Relaxed structures from a DFT study of these cases:
- Si on In's site with added H near the interface of amorphous Al2O3 on bixbyite In2O3(001)
- Si on In's site near the interface of amorphous Al2O3 on bixbyite In2O3(001)

They can include metastable forms and reference structures, such as a clean host or a free molecule. Learned potentials proposed many of the starting structures, and made any amorphous part.

A periodic cell (Al44HIn47O138Si, charge +2), relaxed in r2SCAN:
231
Lattice="10.1571 0 0 0 10.1571 0 0 0 26.5713" pbc="T T T"
O 6.48 4.032 0.131
O 1.968 4.551 0.281
O 3.872 9.494 0.345
In 2.678 7.789 0.934
In 0.21 9.847 1.045
In 7.874 2.707 1.105
In 0.075 4.984 1.063
In 7.59 7.768 1.117
In 5.288 0.592 1.231
In 2.7 2.803 1.219
In 5.336 5.441 1.242
O 9.313 1.253 2.091
O 6.302 9.111 2.123
O 4.188 4.056 2.248
O 1.183 6.448 2.151
O 3.993 6.806 2.33
O 1.706 9.184 2.413
O 3.654 1.355 2.546
O 8.74 4.146 2.491
O 6.784 6.353 2.52
O 9.059 8.667 2.464
O 6.494 1.756 2.623
O 1.373 3.634 2.685
In 7.816 0.134 3.295
In 2.637 5.258 3.3
In 0.462 7.777 3.634
In 5.507 7.776 3.638
In 9.965 2.688 3.664
In 4.899 2.688 3.753
In 2.64 0.183 3.972
In 7.781 5.238 4.046
O 3.995 8.748 4.743
O 6.421 3.7 4.82
O 9.1 6.815 4.826
O 6.783 9.21 4.849
O 8.72 1.286 4.857
O 1.327 1.736 4.865
O 3.619 4.153 4.943
O 1.714 6.352 4.902
O 6.306 6.457 5.239
O 1.234 9.128 5.205
O 4.067 1.363 5.294
O 9.204 4.04 5.297
In 0.123 0.507 6.196
In 7.74 2.695 6.201
In 5.189 4.923 6.215
In 0.143 5.598 6.229
In 2.667 7.804 6.177
In 7.743 7.793 6.184
In 5.215 9.983 6.167
In 2.658 2.725 6.25
O 6.299 1.371 7.186
O 4.085 6.465 7.202
O 9.174 9.125 7.175
O 1.232 4.089 7.385
O 6.735 4.131 7.538
O 3.633 9.226 7.531
O 1.664 1.322 7.615
O 9.065 1.702 7.625
O 8.733 6.395 7.616
O 1.338 6.856 7.649
O 6.407 8.757 7.61
O 3.954 3.701 7.744
In 7.727 0.152 8.38
In 2.653 5.311 8.428
In 4.879 7.811 8.71
In 9.962 7.815 8.729
In 0.382 2.696 8.78
In 5.544 2.707 8.753
In 7.737 5.223 9.045
In 2.685 0.203 9.066
O 9.002 3.669 9.752
O 6.449 6.828 9.838
O 6.774 1.259 9.933
O 3.973 1.773 9.943
O 1.328 8.804 9.886
O 8.721 9.156 9.937
O 3.61 6.375 9.957
O 6.348 4.056 10.311
O 4.11 9.173 10.279
O 1.218 1.43 10.38
O 9.365 6.305 10.445
O 1.298 4.373 10.489
In 7.829 2.718 11.188
In 5.247 5.6 11.243
In 2.716 7.867 11.238
In 5.194 0.557 11.314
Si 0.088 5.186 11.309
In 7.716 7.806 11.294
In 0.116 9.996 11.307
In 2.633 2.696 11.36
O 4.061 4.074 12.114
O 6.267 9.14 12.238
O 1.052 6.218 12.309
O 9.162 1.424 12.366
O 9.227 4.374 12.374
O 6.464 1.885 12.595
O 6.829 6.314 12.565
O 4.023 6.913 12.635
O 9.094 8.79 12.642
O 1.679 9.093 12.655
O 3.631 1.291 12.831
O 1.627 3.365 13.217
In 7.638 0.145 13.443
In 2.77 5.353 13.36
In 4.953 2.735 13.839
In 0.386 7.703 13.812
H 2.187 3.026 13.935
In 5.518 7.744 13.946
In 9.918 2.64 13.966
In 7.909 5.325 14.095
In 2.568 0.011 14.288
O 3.784 4.205 14.761
O 8.897 6.989 14.847
O 6.987 8.949 14.881
O 6.741 3.564 15.033
O 4.167 9.015 14.993
O 5.811 1.21 15.145
O 1.057 1.349 15.073
O 8.673 1.135 15.182
O 9.332 4.181 15.23
O 6.097 6.108 15.188
O 2.123 6.295 15.175
O 1.111 8.873 15.432
Al 7.232 1.988 15.782
Al 8.003 8.069 15.962
Al 0.011 0.133 16.116
Al 4.788 0.121 16.078
O 3.351 1.157 16.212
Al 6.067 4.736 16.247
O 1.581 3.832 16.333
Al 3.058 4.883 16.264
Al 1.929 2.067 16.746
Al 0.034 4.744 16.682
Al 1.67 7.272 16.658
O 9.139 9.05 16.924
O 4.646 4.074 17.072
O 0.108 6.468 17.139
O 7.056 7.562 17.334
O 7.499 4.852 17.362
O 0.646 1.057 17.535
O 7.28 2.056 17.529
O 2.842 6.089 17.586
O 5.593 9.88 17.557
O 1.461 8.475 18.005
O 9.773 3.893 18.263
O 2.462 2.798 18.421
Al 8.008 3.434 18.422
Al 7.606 6.293 18.399
Al 9.87 8.135 18.382
Al 4.192 3.202 18.545
Al 5.858 8.272 18.572
Al 6.503 0.801 18.71
O 4.136 7.971 18.926
Al 0.759 0.704 19.291
O 5.006 1.8 19.346
Al 1.102 3.593 19.336
Al 2.609 8.713 19.334
Al 3.335 6.202 19.377
O 6.223 6.59 19.387
O 8.919 6.938 19.434
O 4.29 4.568 19.633
O 6.82 9.396 19.586
O 9.743 9.534 19.605
O 2.466 0.268 19.737
O 6.935 3.923 19.699
O 7.718 1.458 19.992
O 0.312 2.204 20.16
O 1.878 4.901 20.205
O 2.109 7.33 20.283
Al 5.951 5.332 20.598
Al 8.235 9.841 20.657
Al 3.949 1.016 20.765
Al 6.513 2.578 20.907
O 4.3 6.27 21.195
Al 8.582 6.789 21.256
Al 3.716 4.244 21.412
O 3.115 2.485 21.49
Al 9.299 2.285 21.579
Al 1.673 6.173 21.63
O 5.559 1.233 21.713
O 7.321 5.685 21.729
O 5.467 3.95 21.772
O 7.91 8.379 21.787
O 3.751 9.507 21.756
O 9.183 0.55 22
O 10.066 6.123 21.995
O 7.783 2.961 22.086
Al 4.005 7.726 22.185
O 0.175 3.405 22.506
O 2.509 4.688 22.659
Al 1.854 2.874 22.817
O 2.413 7.364 22.848
O 1.504 0.99 22.934
Al 6.957 4.243 23.081
Al 2.946 0.007 23.19
Al 6.956 8.305 23.335
Al 0.016 0.091 23.392
Al 9.974 4.969 23.403
Al 5.744 1.198 23.465
O 5.233 7.747 23.48
O 0.122 8.586 23.946
O 6.915 10.034 23.968
O 4.119 0.94 24.107
O 6.181 2.742 24.152
O 8.448 4.679 24.165
O 6.134 5.398 24.165
O 7.962 7.387 24.43
Al 1.768 7.72 24.525
O 1.678 3.178 24.601
O 0.87 5.894 24.559
O 2.507 9.367 24.647
O 9.501 1.075 24.769
Al 4.844 6.377 24.88
Al 2.341 4.898 25.166
O 4.121 4.606 25.312
Al 7.504 5.808 25.251
Al 7.935 0.369 25.364
O 3.146 6.829 25.442
Al 9.461 7.788 25.386
Al 0.477 2.272 25.562
Al 5.282 3.285 25.564
Al 3.236 0.491 25.737
O 6.032 6.749 26.286
O 0.886 8.091 26.326
O 8.62 9.164 26.3
O 4.228 2.026 26.427
O 1.599 1.19 26.521
O 6.954 1.183 26.515
O 8.8 6.352 26.539
O 9.601 3.241 26.561

A periodic cell (Al44HIn47O138Si, charge +2), relaxed in HSE06:
231
Lattice="10.1571 0 0 0 10.1571 0 0 0 26.5713" pbc="T T T"
O 9.589 3.239 0
O 6.437 3.996 0.181
O 1.953 4.526 0.278
O 3.865 9.509 0.361
In 2.683 7.8 0.941
In 7.868 2.701 1.113
In 0.076 4.974 1.071
In 7.601 7.77 1.128
In 0.209 9.852 1.062
In 5.29 0.593 1.236
In 2.706 2.804 1.232
In 5.346 5.443 1.262
O 9.31 1.252 2.104
O 6.308 9.109 2.127
O 1.178 6.439 2.16
O 4.18 4.068 2.265
O 3.995 6.809 2.331
O 1.701 9.184 2.421
O 8.741 4.143 2.498
O 6.789 6.359 2.529
O 9.061 8.673 2.478
O 3.655 1.361 2.556
O 6.487 1.745 2.632
O 1.375 3.631 2.695
In 7.815 0.138 3.303
In 2.633 5.257 3.308
In 0.464 7.774 3.637
In 5.512 7.782 3.642
In 9.969 2.689 3.67
In 4.899 2.693 3.756
In 2.643 0.186 3.976
In 7.787 5.239 4.051
O 4.002 8.754 4.745
O 6.425 3.703 4.82
O 9.104 6.814 4.834
O 8.726 1.292 4.858
O 1.331 1.736 4.872
O 1.716 6.357 4.905
O 6.784 9.211 4.853
O 3.624 4.154 4.954
O 6.314 6.459 5.239
O 1.24 9.133 5.202
O 4.071 1.366 5.295
O 9.206 4.047 5.302
In 0.126 0.509 6.195
In 7.744 2.699 6.203
In 5.197 4.926 6.212
In 0.146 5.602 6.233
In 2.67 7.813 6.173
In 7.746 7.796 6.186
In 5.219 9.989 6.168
In 2.665 2.724 6.254
O 6.305 1.375 7.185
O 4.093 6.474 7.195
O 9.175 9.127 7.172
O 1.241 4.098 7.397
O 6.734 4.134 7.535
O 3.638 9.23 7.53
O 1.667 1.331 7.617
O 9.072 1.698 7.617
O 8.738 6.399 7.624
O 1.34 6.862 7.64
O 6.409 8.765 7.608
O 3.96 3.709 7.741
In 7.73 0.158 8.375
In 2.669 5.327 8.406
In 4.884 7.818 8.704
In 9.966 7.819 8.725
In 0.379 2.702 8.777
In 5.545 2.712 8.751
In 7.74 5.221 9.045
In 2.687 0.211 9.062
O 8.979 3.648 9.73
O 6.447 6.826 9.833
O 6.77 1.264 9.923
O 3.971 1.776 9.942
O 3.608 6.385 9.946
O 1.331 8.812 9.882
O 8.725 9.154 9.926
O 6.344 4.061 10.306
O 4.112 9.18 10.269
O 1.22 1.437 10.374
O 1.278 4.369 10.516
O 9.37 6.305 10.453
In 7.822 2.718 11.181
In 5.242 5.601 11.237
In 2.727 7.882 11.231
In 5.196 0.563 11.305
Si 0.087 5.196 11.332
In 7.708 7.812 11.285
In 0.115 10.004 11.292
In 2.63 2.7 11.364
O 4.048 4.087 12.107
O 6.274 9.153 12.225
O 1.045 6.217 12.34
O 9.157 1.431 12.36
O 9.21 4.382 12.372
O 6.459 1.885 12.587
O 6.822 6.323 12.558
O 4.018 6.914 12.628
O 9.089 8.806 12.618
O 1.676 9.098 12.641
O 3.634 1.292 12.824
O 1.622 3.358 13.221
In 7.636 0.149 13.436
In 2.776 5.355 13.368
In 4.95 2.72 13.839
In 0.363 7.729 13.787
H 2.188 3.047 13.943
In 5.523 7.741 13.937
In 9.922 2.627 13.967
In 7.909 5.326 14.088
In 2.572 0.004 14.28
O 3.776 4.176 14.755
O 8.896 6.989 14.824
O 6.996 8.94 14.861
O 6.737 3.561 15.031
O 4.182 9.025 14.966
O 5.814 1.212 15.148
O 1.053 1.325 15.065
O 8.668 1.133 15.171
O 9.325 4.167 15.218
O 6.105 6.101 15.177
O 2.168 6.267 15.201
O 1.113 8.854 15.411
Al 7.234 1.989 15.783
Al 8.003 8.059 15.95
Al 0.026 0.114 16.109
Al 4.791 0.118 16.071
O 3.347 1.142 16.195
Al 6.064 4.732 16.239
O 1.575 3.81 16.329
Al 3.053 4.869 16.263
Al 1.933 2.052 16.742
Al 0.029 4.72 16.672
Al 1.664 7.23 16.668
O 9.145 9.038 16.909
O 4.644 4.075 17.07
O 0.096 6.443 17.118
O 7.059 7.563 17.33
O 7.49 4.851 17.363
O 0.659 1.036 17.529
O 7.28 2.053 17.531
O 2.827 6.06 17.605
O 5.588 9.88 17.556
O 1.454 8.446 18.002
O 9.767 3.882 18.256
O 2.464 2.789 18.415
Al 8 3.436 18.418
Al 7.605 6.295 18.394
Al 9.861 8.141 18.377
Al 4.191 3.203 18.546
Al 5.857 8.271 18.57
Al 6.496 0.802 18.714
O 4.135 7.961 18.917
Al 0.764 0.7 19.288
O 5 1.798 19.349
Al 1.103 3.588 19.327
Al 2.608 8.699 19.326
Al 3.329 6.19 19.383
O 6.228 6.59 19.386
O 8.919 6.941 19.427
O 4.295 4.563 19.635
O 6.82 9.398 19.579
O 9.74 9.537 19.595
O 2.464 0.252 19.736
O 6.937 3.917 19.703
O 7.711 1.453 20.003
O 0.31 2.201 20.15
O 1.881 4.897 20.196
O 2.12 7.326 20.291
Al 5.951 5.331 20.597
Al 8.235 9.841 20.652
Al 3.944 1.015 20.771
Al 6.509 2.58 20.913
O 4.298 6.266 21.194
Al 8.582 6.789 21.251
Al 3.714 4.24 21.407
O 3.11 2.483 21.49
Al 9.293 2.281 21.572
Al 1.681 6.168 21.631
O 5.55 1.24 21.72
O 7.322 5.685 21.725
O 5.467 3.954 21.775
O 7.909 8.38 21.784
O 3.751 9.51 21.766
O 9.192 0.547 21.997
O 10.071 6.125 21.989
O 7.78 2.958 22.093
Al 4.002 7.723 22.185
O 0.168 3.405 22.493
O 2.5 4.682 22.645
Al 1.845 2.875 22.811
O 1.507 0.993 22.944
O 2.418 7.357 22.855
Al 6.961 4.249 23.084
Al 2.951 0.012 23.199
Al 6.953 8.318 23.332
Al 0.019 0.098 23.398
Al 9.987 4.971 23.396
Al 5.74 1.209 23.47
O 5.238 7.742 23.474
O 0.134 8.597 23.959
O 6.912 10.044 23.971
O 4.12 0.945 24.119
O 6.177 2.749 24.164
O 8.457 4.704 24.157
O 6.145 5.4 24.177
O 7.967 7.421 24.435
Al 1.778 7.72 24.532
O 1.656 3.186 24.593
O 0.883 5.895 24.555
O 2.517 9.368 24.654
O 9.499 1.079 24.774
Al 4.846 6.368 24.891
Al 2.333 4.892 25.171
Al 7.519 5.846 25.232
O 4.113 4.607 25.295
Al 7.935 0.371 25.369
Al 9.471 7.81 25.397
O 3.152 6.833 25.463
Al 0.472 2.279 25.57
Al 5.271 3.288 25.573
Al 3.231 0.497 25.746
O 6.04 6.734 26.296
O 0.893 8.102 26.339
O 8.627 9.175 26.317
O 4.217 2.027 26.436
O 1.591 1.198 26.53
O 6.956 1.174 26.528
O 8.804 6.368 26.538

A periodic cell (Al44HIn47O138Si, charge +2), relaxed in HSE06:
231
Lattice="10.1571 0 0 0 10.1571 0 0 0 26.5713" pbc="T T T"
O 9.597 3.237 0.013
O 6.437 3.993 0.197
O 1.958 4.521 0.297
O 3.87 9.509 0.378
In 2.687 7.801 0.95
In 7.875 2.701 1.125
In 0.078 4.974 1.085
In 7.604 7.771 1.139
In 0.214 9.853 1.075
In 5.297 0.594 1.249
In 2.709 2.798 1.248
In 5.351 5.445 1.275
O 9.316 1.253 2.125
O 6.311 9.108 2.142
O 1.181 6.438 2.17
O 4.183 4.068 2.274
O 3.998 6.81 2.343
O 1.705 9.184 2.436
O 8.743 4.142 2.511
O 6.79 6.361 2.543
O 9.064 8.674 2.49
O 3.66 1.358 2.572
O 6.495 1.745 2.649
O 1.382 3.628 2.713
In 7.82 0.135 3.317
In 2.637 5.259 3.317
In 0.468 7.775 3.648
In 9.974 2.688 3.685
In 5.509 7.783 3.657
In 4.904 2.693 3.764
In 2.649 0.179 3.993
In 7.784 5.241 4.063
O 6.421 3.705 4.84
O 9.102 6.818 4.839
O 4.002 8.751 4.769
O 8.733 1.285 4.884
O 1.335 1.73 4.887
O 1.717 6.358 4.911
O 6.78 9.217 4.869
O 3.638 4.156 4.961
O 1.24 9.13 5.222
O 4.086 1.363 5.306
O 9.194 4.044 5.309
O 6.307 6.459 5.254
In 0.136 0.512 6.22
In 2.685 2.723 6.249
In 7.732 2.686 6.193
In 5.191 4.928 6.238
In 0.14 5.601 6.232
In 2.667 7.805 6.194
In 7.741 7.806 6.192
In 5.217 9.985 6.198
O 6.314 1.375 7.218
O 4.079 6.466 7.225
O 9.167 9.149 7.193
O 1.264 4.085 7.339
O 1.704 1.308 7.627
O 6.735 4.128 7.57
O 8.713 6.411 7.609
O 1.319 6.854 7.645
O 6.399 8.758 7.633
O 3.633 9.222 7.557
O 9.085 1.735 7.67
O 3.956 3.703 7.769
In 7.72 0.145 8.412
In 2.637 5.322 8.442
In 4.855 7.817 8.743
In 9.956 7.821 8.737
In 0.554 2.711 8.802
In 5.525 2.716 8.801
H 8.426 2.854 8.82
In 2.692 0.182 9.112
In 7.658 5.325 9.055
O 8.812 3.443 9.499
O 6.402 6.86 9.884
O 1.32 8.793 9.903
O 8.713 9.146 9.949
O 6.79 1.303 9.958
O 3.974 1.763 9.994
O 3.599 6.357 9.98
O 6.375 4.096 10.34
O 1.138 4.403 10.256
O 4.094 9.159 10.318
O 1.241 1.419 10.394
O 9.292 6.263 10.362
In 7.79 2.759 11.309
Si 0.102 5.231 11.265
In 5.212 5.593 11.313
In 2.695 7.834 11.287
In 7.701 7.817 11.333
In 0.115 9.991 11.329
In 5.203 0.547 11.352
In 2.654 2.619 11.498
O 4.118 4.022 12.187
O 9.15 4.383 12.19
O 1.046 6.263 12.183
O 6.28 9.147 12.258
O 9.173 1.447 12.38
O 6.447 1.864 12.646
O 6.817 6.321 12.588
O 9.104 8.785 12.647
O 3.978 6.851 12.685
O 1.678 9.111 12.666
O 3.663 1.246 12.883
O 1.549 3.527 12.976
In 2.682 5.248 13.431
In 7.667 0.144 13.471
In 0.42 7.691 13.848
In 4.912 2.74 13.893
In 10.098 2.692 13.916
In 5.487 7.731 13.974
In 7.902 5.351 14.121
In 2.555 0.012 14.325
O 8.877 7.022 14.834
O 3.92 4.37 14.851
O 6.956 8.963 14.891
O 6.754 3.574 15.04
O 1.852 6.438 14.994
O 4.162 9.017 15.013
O 1.06 1.371 15.098
O 8.68 1.129 15.192
O 5.802 1.246 15.192
O 9.368 4.2 15.158
O 6.152 6.142 15.227
O 1.078 8.946 15.445
Al 7.253 1.997 15.787
Al 7.981 8.076 15.961
Al 4.798 0.12 16.091
Al 10.134 0.155 16.117
O 3.356 1.155 16.216
Al 6.052 4.733 16.232
O 1.602 3.833 16.31
Al 3.148 4.727 16.396
Al 0.045 4.75 16.636
Al 1.628 7.263 16.608
Al 1.917 2.043 16.719
O 9.124 9.05 16.933
O 4.697 4.002 17.141
O 0.087 6.457 17.139
O 7.486 4.857 17.362
O 7.056 7.574 17.352
O 0.65 1.05 17.544
O 7.299 2.046 17.544
O 2.853 6.085 17.494
O 5.585 9.88 17.583
O 1.461 8.433 18
O 9.772 3.882 18.214
O 2.47 2.808 18.396
Al 8.002 3.449 18.403
Al 7.612 6.299 18.396
Al 9.865 8.137 18.374
Al 4.202 3.155 18.607
Al 5.861 8.265 18.582
Al 6.521 0.789 18.725
O 4.135 7.932 18.908
Al 0.769 0.698 19.294
Al 1.09 3.595 19.299
Al 2.617 8.7 19.312
O 5.019 1.772 19.389
Al 3.307 6.183 19.358
O 6.237 6.58 19.398
O 8.922 6.939 19.438
O 4.278 4.558 19.647
O 6.827 9.386 19.598
O 9.754 9.53 19.608
O 2.476 0.251 19.74
O 6.945 3.901 19.709
O 7.724 1.434 20.029
O 0.316 2.21 20.145
O 1.848 4.94 20.124
O 2.142 7.338 20.297
Al 5.966 5.327 20.607
Al 8.248 9.829 20.664
Al 3.959 0.998 20.799
Al 6.522 2.564 20.927
O 4.312 6.249 21.215
Al 8.588 6.785 21.256
Al 3.745 4.245 21.428
O 3.127 2.484 21.495
Al 9.295 2.273 21.567
Al 1.681 6.169 21.615
O 5.561 1.232 21.747
O 7.335 5.676 21.738
O 5.485 3.946 21.784
O 7.917 8.373 21.8
O 3.761 9.504 21.783
O 9.21 0.541 22.006
O 10.078 6.124 21.995
O 7.788 2.949 22.108
Al 4.007 7.712 22.192
O 0.169 3.397 22.495
O 2.481 4.682 22.603
Al 1.847 2.874 22.805
O 2.421 7.351 22.86
O 1.523 0.991 22.957
Al 6.978 4.245 23.095
Al 2.962 0.005 23.216
Al 6.96 8.314 23.345
Al 0.031 0.098 23.408
Al 10.002 4.966 23.399
Al 5.752 1.205 23.493
O 5.243 7.736 23.487
O 0.142 8.596 23.973
O 6.921 10.039 23.989
O 4.13 0.938 24.139
O 6.188 2.746 24.183
O 8.472 4.704 24.168
O 6.157 5.394 24.191
O 7.974 7.421 24.451
Al 1.784 7.714 24.535
O 1.66 3.198 24.592
O 0.893 5.894 24.566
O 2.524 9.361 24.669
O 9.509 1.078 24.785
Al 4.855 6.367 24.897
Al 2.336 4.896 25.195
Al 7.531 5.844 25.242
O 4.114 4.603 25.289
Al 7.946 0.37 25.382
Al 9.479 7.811 25.41
O 3.158 6.828 25.476
Al 0.481 2.284 25.574
Al 5.274 3.289 25.583
Al 3.238 0.495 25.76
O 6.045 6.732 26.307
O 8.636 9.174 26.332
O 0.898 8.102 26.355
O 1.599 1.202 26.538
O 6.968 1.17 26.546
O 4.224 2.028 26.452
O 8.81 6.366 26.553
